Relaxed structures from a DFT study of ZrBr2 (R-3)

They can include metastable forms and reference structures, such as a clean host or a free molecule. Learned potentials proposed many of the starting structures, and made any amorphous part.

A crystal (ZrBr2), relaxed in rev-vdW-DF2:
{"group": "R-3", "cell": {"a": 13.571, "c": 9.298}, "sites": [["Br", "18f", 0.021, 0.5862, 0.6646], ["Br", "18f", 0.0503, 0.1789, 0.3285], ["Zr", "18f", 0.0426, 0.1514, 0.8586]]}

A crystal (ZrBr2, net moment 2 μB), relaxed in rev-vdW-DF2:
{"group": "R-3", "cell": {"a": 13.584, "c": 9.304}, "sites": [["Br", "18f", 0.0213, 0.5863, 0.6648], ["Br", "18f", 0.0505, 0.1789, 0.3282], ["Zr", "18f", 0.0426, 0.1511, 0.8589]]}
